Relaxed structures from a DFT study of these cases:
- Zn (P63/mmc)
- pseudomorphic Zn on Rh(111)

They can include metastable forms and reference structures, such as a clean host or a free molecule. Learned potentials proposed many of the starting structures, and made any amorphous part.

Whole layers (Rh8Zn, net moment 0.3 μB), relaxed in r2SCAN+rVV10 with the first 2 atoms held:
9
Lattice="2.6787 0 0 1.3393 2.3198 0 0 0 37.3" pbc="T T F"
Rh 1.339 0.773 2
Rh 2.679 1.547 4.187
Rh 0 0 6.351
Rh 1.339 0.773 8.549
Rh 2.679 1.547 10.737
Rh 0 0 12.926
Rh 1.34 0.774 15.097
Rh 2.679 1.547 17.295
Zn 0 0.001 19.407

Whole layers (Rh8Zn, net moment 0.3 μB), relaxed in r2SCAN+rVV10 with the first 2 atoms held:
9
Lattice="2.6787 0 0 1.3393 2.3198 0 0 0 37.3" pbc="T T F"
Rh 1.339 0.773 2
Rh 2.679 1.547 4.187
Rh 0 0 6.352
Rh 1.34 0.773 8.551
Rh 2.68 1.546 10.74
Rh 1.341 2.319 12.932
Rh 1.341 0.772 15.1
Rh 2.681 1.546 17.3
Zn 1.342 0.772 19.413

Whole layers (Rh8Zn), relaxed in PBEsol with the first 2 atoms held:
9
Lattice="2.673 0 0 1.3365 2.3149 0 0 0 37.2213" pbc="T T F"
Rh 1.337 0.772 1.996
Rh 2.673 1.543 4.178
Rh 1.336 2.315 6.339
Rh 1.336 0.771 8.532
Rh 2.672 1.542 10.715
Rh 1.336 2.314 12.9
Rh 1.336 0.77 15.067
Rh 2.672 1.542 17.256
Zn 1.335 2.313 19.373

Whole layers (Rh8Zn), relaxed in rev-vdW-DF2 with the first 2 atoms held:
9
Lattice="2.6953 0 0 1.3476 2.3342 0 0 0 37.5313" pbc="T T F"
Rh 1.348 0.778 2.012
Rh 2.695 1.556 4.213
Rh 0 0 6.392
Rh 1.347 0.778 8.603
Rh 2.695 1.555 10.804
Rh 4.042 2.333 13.007
Rh 1.347 0.777 15.192
Rh 2.694 1.555 17.4
Zn 4.042 2.333 19.542

Whole layers (Rh8Zn), relaxed in RPBE with the first 2 atoms held:
9
Lattice="2.725 0 0 1.3625 2.36 0 0 0 37.946" pbc="T T F"
Rh 1.363 0.787 2.035
Rh 2.725 1.573 4.26
Rh 0 0 6.46
Rh 1.362 0.786 8.696
Rh 2.725 1.573 10.922
Rh 0 0 13.149
Rh 1.363 0.787 15.357
Rh 2.725 1.574 17.59
Zn 2.725 0.001 19.762

Whole layers (Rh8Zn2, net moment 0.3 μB), relaxed in r2SCAN+rVV10 with the first 2 atoms held:
10
Lattice="2.6787 0 0 1.3393 2.3198 0 0 0 37.3" pbc="T T F"
Rh 1.339 0.773 2
Rh 2.679 1.547 4.187
Rh 1.339 2.319 6.353
Rh 1.339 0.772 8.551
Rh 2.678 1.545 10.739
Rh 4.017 2.318 12.925
Rh 1.338 0.771 15.104
Rh 2.677 1.544 17.299
Zn 4.016 2.317 19.399
Zn 1.337 0.77 21.744

Whole layers (Rh8Zn2, net moment 0.3 μB), relaxed in r2SCAN+rVV10 with the first 2 atoms held:
10
Lattice="2.6787 0 0 1.3393 2.3198 0 0 0 37.3" pbc="T T F"
Rh 1.339 0.773 2
Rh 2.679 1.547 4.187
Rh 0 0 6.352
Rh 1.34 0.774 8.55
Rh 2.679 1.547 10.738
Rh 0.001 0.001 12.925
Rh 1.34 0.774 15.103
Rh 2.679 1.547 17.295
Zn 0.001 0.001 19.393
Zn 2.676 1.547 21.709

Whole layers (Rh8Zn2), relaxed in PBEsol with the first 2 atoms held:
10
Lattice="2.673 0 0 1.3365 2.3149 0 0 0 37.2213" pbc="T T F"
Rh 1.337 0.772 1.996
Rh 2.673 1.543 4.178
Rh 0 0 6.339
Rh 1.337 0.772 8.532
Rh 2.674 1.544 10.715
Rh 0.001 0.001 12.898
Rh 1.338 0.772 15.072
Rh 2.674 1.544 17.255
Zn 0.001 0.001 19.358
Zn 2.674 1.544 21.676

Whole layers (Rh8Zn2), relaxed in rev-vdW-DF2 with the first 2 atoms held:
10
Lattice="2.6953 0 0 1.3476 2.3342 0 0 0 37.5313" pbc="T T F"
Rh 1.348 0.778 2.012
Rh 2.695 1.556 4.213
Rh 2.695 0 6.391
Rh 1.347 0.777 8.603
Rh 2.694 1.555 10.804
Rh 4.041 2.333 13.005
Rh 1.346 0.777 15.196
Rh 2.693 1.555 17.399
Zn 4.041 2.333 19.524
Zn 2.693 1.555 21.922

Whole layers (Rh8Zn2), relaxed in RPBE with the first 2 atoms held:
10
Lattice="2.725 0 0 1.3625 2.36 0 0 0 37.946" pbc="T T F"
Rh 1.363 0.787 2.035
Rh 2.725 1.573 4.26
Rh 4.086 2.36 6.46
Rh 1.361 0.786 8.697
Rh 2.723 1.572 10.922
Rh 4.085 2.359 13.148
Rh 1.359 0.785 15.363
Rh 2.722 1.572 17.591
Zn 4.085 2.359 19.745
Zn 2.72 1.571 22.224

Whole layers (Rh8Zn3, net moment 0.3 μB), relaxed in r2SCAN+rVV10 with the first 2 atoms held:
11
Lattice="2.6787 0 0 1.3393 2.3198 0 0 0 37.3" pbc="T T F"
Rh 1.339 0.773 2
Rh 2.679 1.547 4.187
Rh 0 0 6.353
Rh 1.339 0.773 8.551
Rh 2.678 1.547 10.739
Rh 0 0 12.925
Rh 1.34 0.774 15.106
Rh 2.679 1.547 17.296
Zn 0.001 0.001 19.386
Zn 2.679 1.547 21.635
Zn 0.001 0.001 23.979

Whole layers (Rh8Zn3, net moment 0.3 μB), relaxed in r2SCAN+rVV10 with the first 2 atoms held:
11
Lattice="2.6787 0 0 1.3393 2.3198 0 0 0 37.3" pbc="T T F"
Rh 1.339 0.773 2
Rh 2.679 1.547 4.187
Rh 4.017 2.319 6.353
Rh 1.337 0.771 8.552
Rh 2.675 1.543 10.74
Rh 4.013 2.316 12.925
Rh 1.334 0.769 15.106
Rh 2.673 1.542 17.296
Zn 4.012 2.315 19.387
Zn 2.673 1.541 21.651
Zn 1.333 0.768 24.017

Whole layers (Rh8Zn3), relaxed in PBEsol with the first 2 atoms held:
11
Lattice="2.673 0 0 1.3365 2.3149 0 0 0 37.2213" pbc="T T F"
Rh 1.337 0.772 1.996
Rh 2.673 1.543 4.178
Rh 0 0 6.339
Rh 1.336 0.772 8.532
Rh 2.673 1.543 10.715
Rh 0 0 12.897
Rh 1.337 0.772 15.074
Rh 2.673 1.544 17.255
Zn 0 0 19.351
Zn 2.674 1.544 21.609
Zn 0.001 0.001 23.955

Whole layers (Rh8Zn3), relaxed in rev-vdW-DF2 with the first 2 atoms held:
11
Lattice="2.6953 0 0 1.3476 2.3342 0 0 0 37.5313" pbc="T T F"
Rh 1.348 0.778 2.012
Rh 2.695 1.556 4.213
Rh 0 0 6.391
Rh 1.348 0.778 8.603
Rh 2.695 1.556 10.804
Rh 0 0 13.004
Rh 1.347 0.778 15.198
Rh 2.695 1.556 17.399
Zn 4.042 2.334 19.515
Zn 2.695 1.556 21.838
Zn 2.695 0 24.273

Whole layers (Rh8Zn3), relaxed in RPBE with the first 2 atoms held:
11
Lattice="2.725 0 0 1.3625 2.36 0 0 0 37.946" pbc="T T F"
Rh 1.363 0.787 2.035
Rh 2.725 1.573 4.26
Rh 0 0 6.46
Rh 1.363 0.787 8.697
Rh 2.725 1.573 10.923
Rh 0 0 13.147
Rh 1.362 0.786 15.365
Rh 2.724 1.573 17.591
Zn 4.086 2.359 19.737
Zn 2.724 1.573 22.129
Zn 2.725 0 24.634

Whole layers (Rh8Zn, net moment 0.7 μB), relaxed in r2SCAN+rVV10 with the first 2 atoms held:
9
Lattice="2.6787 0 0 1.3393 2.3198 0 0 0 37.3" pbc="T T F"
Rh 1.339 0.773 2
Rh 2.679 1.547 4.187
Rh 0 0 6.356
Rh 1.339 0.773 8.554
Rh 2.679 1.547 10.741
Rh 0 0 12.926
Rh 1.339 0.773 15.11
Zn 2.679 1.547 17.238
Rh 0 0 19.297

Whole layers (Rh8Zn, net moment 0.7 μB), relaxed in r2SCAN+rVV10 with the first 2 atoms held:
9
Lattice="2.6787 0 0 1.3393 2.3198 0 0 0 37.3" pbc="T T F"
Rh 1.339 0.773 2
Rh 2.679 1.547 4.187
Rh 0 0 6.356
Rh 1.339 0.773 8.553
Rh 2.679 1.547 10.739
Rh 2.678 0 12.924
Rh 1.339 0.773 15.107
Zn 2.678 1.547 17.234
Rh 1.339 0.773 19.289

Whole layers (Rh8Zn), relaxed in PBEsol with the first 2 atoms held:
9
Lattice="2.673 0 0 1.3365 2.3149 0 0 0 37.2213" pbc="T T F"
Rh 1.337 0.772 1.996
Rh 2.673 1.543 4.178
Rh 0 0 6.341
Rh 1.337 0.772 8.534
Rh 2.673 1.543 10.716
Rh 0 0 12.897
Rh 1.337 0.772 15.072
Zn 2.673 1.543 17.206
Rh 0 0 19.266

Whole layers (Rh8Zn), relaxed in rev-vdW-DF2 with the first 2 atoms held:
9
Lattice="2.6953 0 0 1.3476 2.3342 0 0 0 37.5313" pbc="T T F"
Rh 1.348 0.778 2.012
Rh 2.695 1.556 4.213
Rh 0 0 6.394
Rh 1.348 0.778 8.605
Rh 2.695 1.556 10.805
Rh 0 0 13.004
Rh 1.348 0.778 15.199
Zn 2.695 1.556 17.351
Rh 0 0 19.43

Whole layers (Rh8Zn), relaxed in RPBE with the first 2 atoms held:
9
Lattice="2.725 0 0 1.3625 2.36 0 0 0 37.946" pbc="T T F"
Rh 1.363 0.787 2.035
Rh 2.725 1.573 4.26
Rh 0 0 6.462
Rh 1.363 0.787 8.699
Rh 2.725 1.573 10.924
Rh 0 0 13.148
Rh 1.363 0.787 15.367
Zn 2.725 1.573 17.555
Rh 0 0 19.661
